Relaxed structures: Fm-3m KBr(100) on Pm-3m BaSnO3(100)

4 cells of KBr(100) on 5 of BaSnO3(100), with [01-1] along [012]; the film is strained by −0.4% and −0.4% in the plane and +0.3% along its normal. The learned potential PET-MAD placed the film on the substrate, for up to three pairs of terminations. DFT then relaxed up to 6 Å on each side of the interface, with the rest of the substrate held and the rest of the film rigid, and the same atoms of each slab alone.

The interface (25 Ba, 24 Br, 24 K, 75 O and 25 Sn atoms), relaxed in r2SCAN+rVV10:
173
Lattice="4.1233 8.2465 0 -8.2465 4.1233 0 0 0 51.2" pbc="T T F"
O -2.065 2.06 6.615
O -6.188 6.183 6.615
O -2.065 6.183 6.615
O 2.059 6.183 6.615
O -2.065 10.307 6.615
Ba -8.245 4.122 6.739
Ba -4.122 4.122 6.739
Ba 0.001 4.122 6.739
Ba -4.122 8.245 6.739
Ba 0.001 8.245 6.739
Sn -2.063 2.059 8.654
O 0 2.06 8.675
O -6.184 4.122 8.675
O -2.061 4.122 8.675
Sn -6.186 6.183 8.654
O -4.123 6.183 8.675
Sn -2.063 6.183 8.654
O 0 6.183 8.675
Sn 2.061 6.183 8.654
O -6.184 8.245 8.675
O -2.061 8.245 8.675
O 2.062 8.245 8.675
O -4.123 10.307 8.675
Sn -2.063 10.306 8.654
O 0 10.307 8.675
O -2.063 2.062 10.725
O -6.186 6.185 10.725
O -2.063 6.185 10.725
O 2.061 6.185 10.725
O -2.063 10.309 10.725
Ba -4.126 4.12 10.754
Ba -0.003 4.12 10.754
Ba -4.126 8.244 10.754
Ba -0.002 8.244 10.754
Ba 4.121 8.244 10.754
O -4.123 2.062 12.788
Sn -2.062 2.062 12.788
O 0 2.062 12.788
O -6.185 4.123 12.788
O -2.062 4.123 12.788
O 2.062 4.123 12.788
Sn -6.185 6.185 12.788
O -4.123 6.185 12.788
Sn -2.062 6.185 12.788
O 0 6.185 12.788
Sn 2.062 6.185 12.788
O -2.062 8.247 12.788
O 2.062 8.246 12.788
O -4.123 10.308 12.788
Sn -2.062 10.308 12.788
Ba 0 0 14.849
O -2.062 2.062 14.849
Ba -4.123 4.123 14.849
Ba 0 4.123 14.849
O -6.185 6.185 14.849
O -2.062 6.185 14.849
O 2.062 6.185 14.849
Ba -4.123 8.246 14.849
Ba 0 8.246 14.849
O -2.062 10.308 14.849
O -4.123 2.062 16.911
Sn -2.062 2.062 16.911
O 0 2.062 16.911
O -6.185 4.123 16.911
O -2.062 4.123 16.911
O 2.062 4.123 16.911
Sn -6.185 6.185 16.911
O -4.123 6.185 16.911
Sn -2.062 6.185 16.911
O 0 6.185 16.911
Sn 2.062 6.185 16.911
O -2.062 8.247 16.911
O 2.062 8.246 16.911
O -4.123 10.308 16.911
Sn -2.062 10.308 16.911
Ba 0 0 18.973
O -2.062 2.062 18.973
Ba -4.123 4.123 18.973
Ba 0 4.123 18.973
O -6.185 6.185 18.973
O -2.062 6.185 18.973
O 2.062 6.185 18.973
Ba -4.123 8.246 18.973
Ba 0 8.246 18.973
O -2.062 10.308 18.973
Sn -2.062 2.062 21.002
O 0.006 2.07 21.02
O -6.185 4.124 21.029
O -2.07 4.129 21.022
Sn -6.188 6.186 21.036
O -4.125 6.187 21.047
Sn -2.062 6.182 21.036
O 0 6.184 21.029
Sn 2.063 6.188 21.035
O -6.182 8.248 21.047
O -2.063 8.245 21.046
O 2.07 8.241 21.019
O -4.121 10.307 21.046
Sn -2.059 10.307 21.035
O -0.005 10.301 21.021
O -2.058 2.058 23.009
Ba -4.142 4.145 23.125
Ba 0.02 4.142 23.125
O -6.193 6.147 23.115
O -2.024 6.18 23.115
O 2.024 6.195 23.111
Ba -4.122 8.245 23.138
Ba -0.02 8.227 23.124
O -2.055 10.346 23.111
Ba -4.103 12.351 23.124
O -4.098 2.071 25.021
Sn -2.062 2.061 24.982
O -0.025 2.054 25.031
O -2.053 4.097 25.021
O 2.053 8.271 25.03
O -4.16 6.242 25.13
Sn 2.085 6.228 25.149
O -2.117 8.21 25.131
O -6.128 8.286 25.124
O -4.085 10.252 25.124
Sn -2.018 10.287 25.149
Sn -2.082 6.141 25.157
Sn -6.227 6.208 25.157
O -6.181 4.122 25.347
O 0.002 6.184 25.347
K -4.105 8.253 27.26
Br 1.199 2.926 28.059
K -6.141 4.117 28.137
Br -2.902 5.295 28.055
K 0.03 6.194 28.138
Br 2.969 7.086 28.075
Br -1.133 9.425 28.073
K -2.021 2.054 28.319
Br -2.025 2.064 31.423
K 1.121 3.101 31.383
Br -6.147 4.123 31.387
K -3.066 5.209 31.382
Br 0.035 6.182 31.387
K 3.139 7.162 31.384
Br -4.089 8.245 31.371
K -1.05 9.266 31.383
K -2.026 2.061 34.658
Br 1.067 3.092 34.658
K -6.149 4.123 34.658
Br -3.056 5.153 34.658
K 0.036 6.184 34.658
Br 3.129 7.215 34.658
K -4.087 8.246 34.658
Br -0.995 9.277 34.658
Br -2.026 2.061 37.942
K 1.067 3.092 37.942
Br -6.149 4.123 37.942
K -3.056 5.153 37.942
Br 0.036 6.184 37.942
K 3.129 7.215 37.942
Br -4.087 8.246 37.942
K -0.995 9.277 37.942
K -2.014 2.069 41.23
Br 1.063 3.091 41.22
K -6.137 4.131 41.23
Br -3.061 5.153 41.22
K 0.048 6.192 41.23
Br 3.124 7.215 41.22
K -4.076 8.254 41.23
Br -0.999 9.276 41.22
Br -2.026 2.06 44.508
K 1.067 3.092 44.492
Br -6.149 4.122 44.508
K -3.056 5.154 44.492
Br 0.036 6.184 44.508
K 3.129 7.215 44.492
Br -4.087 8.245 44.508
K -0.994 9.277 44.492

The strained slab of Fm-3m KBr(100) alone (24 Br and 24 K atoms), relaxed in r2SCAN+rVV10:
48
Lattice="4.1233 8.2465 0 -8.2465 4.1233 0 0 0 30.24" pbc="T T F"
Br 1.055 3.115 6.92
K -6.16 4.146 6.944
Br -3.065 5.172 6.912
K 0.032 6.204 6.944
Br 3.12 7.234 6.918
K -4.084 8.262 6.931
Br -0.997 9.298 6.912
K -2.028 2.077 6.952
Br -2.023 2.066 10.206
K 1.07 3.094 10.194
Br -6.146 4.129 10.209
K -3.046 5.153 10.189
Br 0.039 6.191 10.207
K 3.13 7.218 10.197
Br -4.085 8.252 10.205
K -0.99 9.281 10.194
K -2.025 2.059 13.478
Br 1.067 3.09 13.478
K -6.148 4.121 13.478
Br -3.056 5.152 13.478
K 0.037 6.183 13.478
Br 3.129 7.214 13.478
K -4.087 8.244 13.478
Br -0.994 9.275 13.478
Br -2.025 2.059 16.762
K 1.067 3.09 16.762
Br -6.148 4.121 16.762
K -3.056 5.152 16.762
Br 0.037 6.183 16.762
K 3.129 7.214 16.762
Br -4.087 8.244 16.762
K -0.994 9.275 16.762
K -2.013 2.068 20.05
Br 1.063 3.09 20.04
K -6.137 4.129 20.05
Br -3.06 5.152 20.04
K 0.048 6.191 20.05
Br 3.125 7.213 20.04
K -4.075 8.253 20.05
Br -0.998 9.275 20.04
Br -2.025 2.059 23.328
K 1.068 3.091 23.312
Br -6.148 4.12 23.328
K -3.055 5.152 23.312
Br 0.037 6.182 23.328
K 3.13 7.214 23.312
Br -4.087 8.243 23.328
K -0.994 9.275 23.312

The interface (25 Ba, 24 Br, 24 K, 75 O and 25 Sn atoms), relaxed in r2SCAN+rVV10:
173
Lattice="4.1233 8.2465 0 -8.2465 4.1233 0 0 0 51.2" pbc="T T F"
Sn -2.063 2.06 6.594
O -0.001 2.059 6.575
O -6.182 4.122 6.575
O -2.059 4.122 6.575
Sn -6.187 6.184 6.594
O -4.124 6.182 6.575
Sn -2.063 6.184 6.594
O -0.001 6.182 6.575
Sn 2.06 6.184 6.594
O -6.182 8.245 6.575
O -2.059 8.245 6.575
O 2.064 8.245 6.575
O -4.124 10.306 6.575
Sn -2.063 10.307 6.594
O -0.001 10.306 6.575
O -2.062 2.061 8.62
Ba -4.125 4.12 8.566
Ba -0.002 4.12 8.566
O -6.185 6.184 8.62
O -2.062 6.184 8.62
O 2.062 6.184 8.62
Ba -4.125 8.243 8.566
Ba -0.002 8.243 8.566
Ba 4.122 8.243 8.566
O -2.062 10.307 8.62
O -4.123 2.061 10.676
Sn -2.061 2.06 10.682
O 0.001 2.061 10.676
O -6.183 4.122 10.677
O -2.059 4.122 10.677
Sn -6.184 6.183 10.682
O -4.123 6.184 10.676
Sn -2.061 6.183 10.682
O 0.001 6.184 10.676
Sn 2.062 6.183 10.682
O -6.183 8.245 10.677
O -2.059 8.245 10.677
O 2.064 8.245 10.677
O -4.122 10.308 10.676
Sn -2.061 10.306 10.682
Ba 0 0 12.736
O -2.062 2.062 12.736
Ba -4.123 4.123 12.736
Ba 0 4.123 12.736
O -6.185 6.185 12.736
O -2.062 6.185 12.736
O 2.062 6.185 12.736
Ba -4.123 8.246 12.736
Ba 0 8.246 12.736
O -2.062 10.308 12.736
O -4.123 2.062 14.798
Sn -2.062 2.062 14.798
O 0 2.062 14.798
O -6.185 4.123 14.798
O -2.062 4.123 14.798
O 2.062 4.123 14.798
Sn -6.185 6.185 14.798
O -4.123 6.185 14.798
Sn -2.062 6.185 14.798
O 0 6.185 14.798
Sn 2.062 6.185 14.798
O -2.062 8.247 14.798
O 2.062 8.246 14.798
O -4.123 10.308 14.798
Sn -2.062 10.308 14.798
Ba 0 0 16.86
O -2.062 2.062 16.86
Ba -4.123 4.123 16.86
Ba 0 4.123 16.86
O -6.185 6.185 16.86
O -2.062 6.185 16.86
O 2.062 6.185 16.86
Ba -4.123 8.246 16.86
Ba 0 8.246 16.86
O -2.062 10.308 16.86
O -4.123 2.062 18.921
Sn -2.062 2.062 18.921
O 0 2.062 18.921
O -6.185 4.123 18.921
O -2.062 4.123 18.921
O 2.062 4.123 18.921
Sn -6.185 6.185 18.921
O -4.123 6.185 18.921
Sn -2.062 6.185 18.921
O 0 6.185 18.921
Sn 2.062 6.185 18.921
O -2.062 8.247 18.921
O 2.062 8.246 18.921
O -4.123 10.308 18.921
Sn -2.062 10.308 18.921
O -2.065 2.06 20.989
Ba -4.115 4.117 20.961
Ba -0.002 4.121 20.963
O -6.191 6.198 20.97
O -2.062 6.175 20.973
O 2.072 6.19 20.984
Ba 4.115 8.244 20.963
Ba -4.126 8.253 20.959
Ba 0.006 8.252 20.963
O -2.062 10.302 20.977
O 0.001 2.068 23.024
O -6.187 4.113 22.962
Sn -6.182 6.166 23.034
O -4.115 6.188 22.995
Sn -2.055 6.199 23.041
O -0.006 6.18 22.984
O -6.183 8.24 23.038
O -2.069 8.267 22.999
O -4.106 2.067 23.057
Sn -2.049 2.054 23.087
O -2.06 4.121 23.062
Sn 2.038 6.187 23.072
O 2.066 8.245 23.057
O -4.143 10.299 23.061
Sn -2.058 10.318 23.053
Ba -4.17 8.239 24.928
Ba 0.02 4.095 24.965
Ba -4.063 4.175 24.958
O -6.143 6.11 25.049
Ba -0.06 8.284 24.973
Ba -4.086 12.313 24.972
O 1.959 6.144 25.121
O -2.063 6.261 25.062
O -2.066 10.349 25.084
O -1.998 2.056 25.156
K -1.511 1.892 27.931
K 0.807 6.055 28.084
Br -2.494 4.896 28.211
Br -6.576 7.126 28.228
K -5.598 3.945 28.324
Br -0.383 9.058 28.3
Br -4.426 11.155 28.254
K -3.387 7.985 28.469
Br -1.408 1.854 31.422
Br 0.655 6.004 31.437
Br -5.532 3.935 31.516
K -2.413 4.923 31.495
K -6.598 7.035 31.495
K -0.349 9.087 31.544
K -4.512 11.16 31.523
Br -3.465 8.043 31.578
K -1.407 1.863 34.777
K -5.53 3.925 34.777
Br -2.438 4.955 34.777
K 0.655 5.986 34.777
Br -6.561 7.017 34.777
K -3.468 8.048 34.777
Br -0.376 9.079 34.777
Br -4.499 11.14 34.777
Br -1.407 1.863 38.06
Br -5.53 3.925 38.06
K -2.438 4.955 38.06
Br 0.655 5.986 38.06
K -6.561 7.017 38.06
Br -3.468 8.048 38.06
K -0.376 9.079 38.06
K -4.499 11.14 38.06
K -1.395 1.871 41.348
K -5.519 3.933 41.348
Br -2.442 4.955 41.339
K 0.666 5.995 41.348
Br -6.565 7.017 41.339
K -3.457 8.056 41.348
Br -0.38 9.079 41.339
Br -4.504 11.14 41.339
Br -1.407 1.862 44.627
Br -5.53 3.924 44.627
K -2.437 4.956 44.611
Br 0.655 5.986 44.627
K -6.561 7.017 44.611
Br -3.469 8.047 44.627
K -0.376 9.079 44.611
K -4.499 11.141 44.611
